Relaxed structures: Pbcn CaB2O4(101) on P-4m2 CdZnTe2(100) [zincblende (110)]

1 cell of CaB2O4(101) on 2 of CdZnTe2(100), with [010] along [010]; the film is strained by +3.6% and −2.8% in the plane and +0.7% along its normal. The learned potential PET-MAD placed the film on the substrate, for up to three pairs of terminations. DFT then relaxed up to 6 Å on each side of the interface, with the rest of the substrate held and the rest of the film rigid, and the same atoms of each slab alone.

The interface (28 B, 14 Ca, 10 Cd, 56 O, 20 Te and 10 Zn atoms), relaxed in r2SCAN+rVV10:
138
Lattice="4.4305 0 0 0 12.7613 0 0 0 53.76" pbc="T T F"
Te 2.211 4.465 6.568
Te 2.211 10.846 6.568
Cd 4.427 5.92 7.287
Cd 4.427 12.3 7.287
Te 4.428 1.747 8.933
Zn 2.213 3.23 8.873
Te 4.428 8.128 8.933
Zn 2.213 9.61 8.873
Cd 0 0 11.137
Te 2.215 4.653 11.137
Cd 0 6.381 11.137
Te 2.215 11.034 11.137
Te 0 1.727 13.352
Zn 2.215 3.19 13.352
Te 0 8.108 13.352
Zn 2.215 9.571 13.352
Cd 0 0 15.567
Te 2.215 4.653 15.567
Cd 0 6.381 15.567
Te 2.215 11.034 15.567
Te 0 1.727 17.782
Zn 2.215 3.19 17.782
Te 0 8.108 17.782
Zn 2.215 9.571 17.782
Cd 0 0 19.998
Te 2.215 4.653 19.998
Cd 0 6.381 19.998
Te 2.215 11.034 19.998
Te 4.413 1.734 22.212
Zn 2.203 3.181 22.191
Te 0.064 8.102 22.205
Zn 2.277 9.572 22.223
Cd 4.412 0.05 24.442
Te 2.279 4.6 24.423
Cd 0.041 6.322 24.379
Te 2.185 11.116 24.386
Te 4.059 8.152 26.45
Zn 2.742 3.028 26.48
Zn 1.788 9.593 26.497
Te 0.544 1.487 26.802
O 3.261 4.051 28.122
O 1.732 10.157 28.464
B 2.819 5.219 28.585
O 1.452 5.454 28.587
O 3.666 6.161 29.204
B 0.642 6.396 29.164
Ca 3.227 8.559 29.39
B 1.206 10.895 29.426
Ca 3.672 2.315 29.506
O 4.245 10.88 29.724
O 1.065 7.497 29.812
B 3.407 11.895 30.199
O 2.016 11.629 30.318
O 3.815 0.327 30.617
O 1.299 2.599 30.586
B 1.693 3.752 31.125
O 3.094 3.93 31.199
O 0.875 4.77 31.602
O 3.262 8.546 31.665
B 3.902 4.906 31.781
Ca 1.239 0.726 32.013
Ca 1.383 7.183 32.083
O 3.476 5.926 32.497
B 3.738 9.436 32.507
O 0.709 9.486 32.735
B 1.535 10.542 33.121
O 2.932 10.319 33.233
O 3.59 1.189 33.323
O 1.1 11.745 33.447
O 1.764 2.588 33.722
B 3.166 2.358 33.777
O 3.98 3.395 34.229
B 0.954 3.487 34.419
O 1.397 7.07 34.372
Ca 3.384 5.754 34.793
Ca 3.631 12.137 34.792
O 1.392 4.449 35.21
B 0.956 8.025 35.168
O 3.982 8.114 35.363
B 3.167 9.152 35.81
O 1.766 8.922 35.868
O 1.209 12.562 36.087
O 3.605 10.328 36.218
O 3.045 1.208 36.439
B 1.643 0.978 36.495
O 0.829 2.016 36.944
B 3.854 2.107 37.138
O 3.414 5.685 37.096
Ca 1.423 4.376 37.512
Ca 1.179 10.758 37.511
O 3.411 3.065 37.931
B 3.857 6.645 37.885
O 0.831 6.739 38.077
B 1.645 7.775 38.528
O 3.047 7.546 38.582
O 3.605 11.186 38.807
O 1.211 8.951 38.94
B 3.166 12.36 39.217
O 1.764 12.59 39.162
O 3.98 0.636 39.669
O 1.397 4.311 39.812
B 0.954 0.728 39.859
Ca 3.384 2.995 40.233
Ca 3.631 9.378 40.231
O 1.392 1.69 40.65
B 0.956 5.265 40.608
O 3.982 5.355 40.803
O 1.766 6.163 41.308
B 3.167 6.393 41.25
O 1.176 9.749 41.571
O 3.598 7.563 41.696
B 1.614 10.941 41.942
O 3.012 11.167 41.877
O 0.796 11.99 42.348
O 3.465 2.795 42.506
B 3.827 12.065 42.578
Ca 1.422 1.566 42.982
Ca 1.142 7.994 43.019
B 3.89 3.839 43.176
O 0.854 4.007 43.325
O 3.391 0.24 43.392
O 3.069 4.813 43.738
B 1.674 4.983 43.849
O 1.294 6.11 44.46
O 3.631 8.31 44.464
O 1.794 9.752 44.702
B 3.19 9.529 44.77
O 4.004 10.594 45.118
O 1.48 1.692 45.219
B 0.983 10.742 45.313
Ca 3.623 6.251 45.452
Ca 3.362 0.213 45.664
O 1.389 11.785 45.98
B 1.084 2.332 46.335
O 4.143 2.239 46.7
O 3.646 4.591 46.767
B 3.263 3.34 46.901
O 1.938 2.98 47.18

The strained slab of Pbcn CaB2O4(101) alone (28 B, 14 Ca and 56 O atoms), relaxed in r2SCAN+rVV10:
98
Lattice="4.4305 0 0 0 12.7613 0 0 0 33.6" pbc="T T F"
O 1.979 5.796 7.122
B 3.301 5.435 7.428
O 3.678 4.186 7.59
O 4.182 6.535 7.619
B 1.125 6.43 7.979
O 1.387 9.711 8.363
Ca 3.383 8.546 8.655
Ca 3.624 2.484 8.839
B 0.985 10.76 9.028
O 1.527 7.043 9.105
O 4.005 10.911 9.216
O 1.794 11.755 9.631
B 3.193 11.977 9.563
O 1.297 2.633 9.84
O 3.631 0.435 9.871
B 1.687 3.749 10.468
O 3.085 3.903 10.588
O 3.409 8.498 10.925
O 0.87 4.724 11.001
B 3.904 4.885 11.146
Ca 1.153 0.753 11.302
Ca 1.445 7.163 11.34
B 3.842 9.432 11.745
O 3.477 5.933 11.812
O 0.811 9.505 11.973
O 3.028 10.332 12.445
B 1.628 10.557 12.377
O 3.614 1.179 12.624
O 1.191 11.751 12.741
O 1.781 2.577 13.018
B 3.183 2.348 13.073
O 3.997 3.385 13.525
B 0.971 3.476 13.715
O 1.414 7.059 13.668
Ca 3.401 5.743 14.089
Ca 3.648 12.127 14.088
O 1.409 4.438 14.506
B 0.973 8.014 14.464
O 3.999 8.103 14.659
B 3.185 9.142 15.106
O 1.783 8.911 15.164
O 1.227 12.552 15.383
O 3.623 10.318 15.514
O 3.062 1.198 15.735
B 1.66 0.968 15.79
O 0.846 2.005 16.24
B 3.872 2.096 16.434
O 3.431 5.674 16.391
Ca 1.441 4.366 16.808
Ca 1.196 10.747 16.807
O 3.428 3.054 17.227
B 3.874 6.635 17.181
O 0.848 6.729 17.372
B 1.662 7.765 17.824
O 3.064 7.535 17.878
O 3.622 11.175 18.103
O 1.228 8.94 18.236
B 3.183 12.35 18.513
O 1.781 12.579 18.458
O 3.997 0.626 18.965
O 1.414 4.3 19.107
B 0.971 0.717 19.155
Ca 3.401 2.984 19.529
Ca 3.648 9.367 19.527
O 1.409 1.679 19.945
B 0.973 5.255 19.904
O 3.999 5.344 20.098
B 3.185 6.383 20.546
O 1.783 6.152 20.604
O 1.194 9.739 20.866
O 3.615 7.552 20.992
B 1.631 10.93 21.238
O 3.029 11.156 21.172
O 0.813 11.979 21.644
O 3.482 2.784 21.802
B 3.844 12.054 21.874
Ca 1.44 1.556 22.278
Ca 1.159 7.983 22.315
B 3.908 3.829 22.471
O 0.871 3.996 22.621
O 3.409 0.23 22.688
O 3.086 4.802 23.034
B 1.691 4.973 23.145
O 1.311 6.099 23.756
O 3.648 8.3 23.759
O 1.811 9.741 23.998
B 3.207 9.518 24.065
O 4.021 10.584 24.414
O 1.497 1.682 24.515
B 1 10.731 24.609
Ca 3.64 6.24 24.748
Ca 3.379 0.203 24.96
O 1.407 11.775 25.275
B 1.101 2.321 25.631
O 4.16 2.228 25.996
O 3.663 4.58 26.063
B 3.28 3.33 26.197
O 1.955 2.969 26.476

The interface (28 B, 14 Ca, 10 Cd, 56 O, 20 Te and 10 Zn atoms), relaxed in r2SCAN+rVV10:
138
Lattice="4.4305 0 0 0 12.7613 0 0 0 56" pbc="T T F"
Te 4.429 1.645 7.578
Te 4.429 8.025 7.578
Zn 2.212 2.778 8.367
Zn 2.212 9.159 8.367
Cd 0.002 0.088 9.922
Cd 0.002 6.468 9.922
Te 2.215 4.718 10.091
Te 2.215 11.098 10.091
Te 0 1.727 12.246
Zn 2.215 3.19 12.246
Te 0 8.108 12.246
Zn 2.215 9.571 12.246
Cd 0 0 14.462
Te 2.215 4.653 14.462
Cd 0 6.381 14.462
Te 2.215 11.034 14.462
Te 0 1.727 16.677
Zn 2.215 3.19 16.677
Te 0 8.108 16.677
Zn 2.215 9.571 16.677
Cd 0 0 18.892
Te 2.215 4.653 18.892
Cd 0 6.381 18.892
Te 2.215 11.034 18.892
Te 0 1.727 21.108
Zn 2.215 3.19 21.108
Te 0 8.108 21.108
Zn 2.215 9.571 21.108
Cd 0.044 0.002 23.334
Te 2.195 4.701 23.3
Cd 4.405 6.42 23.343
Te 2.252 11.036 23.294
Te 0.09 1.802 25.496
Zn 2.323 3.245 25.494
Zn 2.103 9.566 25.483
Te 4.347 8.089 25.603
Cd 4.117 0.033 27.581
Cd 0.315 6.158 27.579
Te 1.945 11.115 27.58
Te 2.547 4.396 27.861
O 1.274 7.182 29.375
B 0.836 8.344 29.842
O 3.893 8.567 29.848
O 4.064 0.467 29.855
B 3.084 9.513 30.419
O 1.677 9.297 30.451
Ca 1.24 11.697 30.617
Ca 1.682 5.458 30.719
B 3.565 1.26 30.78
O 3.509 10.621 31.046
O 2.17 1.263 31.07
B 1.339 2.3 31.499
O 4.375 2.055 31.617
O 3.729 5.737 31.786
O 1.764 3.501 31.875
B 4.12 6.883 32.344
O 1.09 7.055 32.432
O 3.301 7.894 32.835
O 1.261 11.673 32.898
B 1.898 8.031 33.016
Ca 3.643 3.881 33.261
Ca 3.81 10.32 33.318
O 1.471 9.051 33.732
B 1.733 12.576 33.729
O 3.135 12.631 33.956
B 3.959 0.926 34.347
O 0.927 0.703 34.45
O 1.581 4.329 34.568
O 3.524 2.125 34.687
B 1.155 5.5 35.014
O 4.183 5.729 34.958
O 1.968 6.537 35.465
O 3.816 10.211 35.608
B 3.373 6.629 35.656
Ca 1.619 2.517 36.028
Ca 1.372 8.896 36.029
O 3.811 7.59 36.446
B 3.375 11.166 36.405
O 1.971 11.256 36.599
B 1.156 12.294 37.047
O 4.185 12.063 37.105
O 3.628 2.943 37.324
O 1.594 0.709 37.454
B 4.062 4.12 37.731
O 1.033 4.35 37.676
O 3.248 5.157 38.181
O 1.403 8.826 38.332
B 1.843 5.248 38.375
Ca 3.598 1.138 38.748
Ca 3.842 7.518 38.749
B 1.845 9.787 39.121
O 1.4 6.206 39.167
O 3.25 9.881 39.313
O 1.035 10.687 39.819
B 4.064 10.917 39.765
O 1.594 1.566 40.044
O 3.63 12.092 40.177
O 4.183 2.97 40.398
B 1.155 2.741 40.453
O 1.968 3.778 40.905
O 3.816 7.452 41.048
B 3.373 3.869 41.096
Ca 1.372 6.136 41.469
Ca 1.619 12.519 41.468
B 3.375 8.407 41.845
O 3.811 4.831 41.886
O 1.971 8.496 42.039
O 4.185 9.304 42.544
B 1.156 9.535 42.487
O 3.595 0.13 42.807
O 1.587 10.704 42.932
O 1.001 1.547 43.113
B 4.033 1.321 43.178
O 3.215 2.37 43.584
O 1.454 5.936 43.742
B 1.815 2.445 43.814
Ca 3.841 4.708 44.218
Ca 3.561 11.135 44.255
B 1.879 6.981 44.412
O 1.38 3.382 44.629
O 3.273 7.148 44.562
O 1.057 7.954 44.974
B 4.093 8.125 45.085
O 3.713 9.251 45.696
O 1.62 11.452 45.7
O 4.213 0.132 45.939
B 1.179 12.67 46.006
O 1.992 0.974 46.355
B 3.402 1.122 46.55
O 3.899 4.834 46.456
Ca 1.612 9.392 46.688
Ca 1.35 3.355 46.901
O 3.809 2.166 47.216
B 3.503 5.473 47.572
O 2.131 5.38 47.936
O 1.635 7.732 48.004
B 1.251 6.482 48.137
O 4.357 6.122 48.417
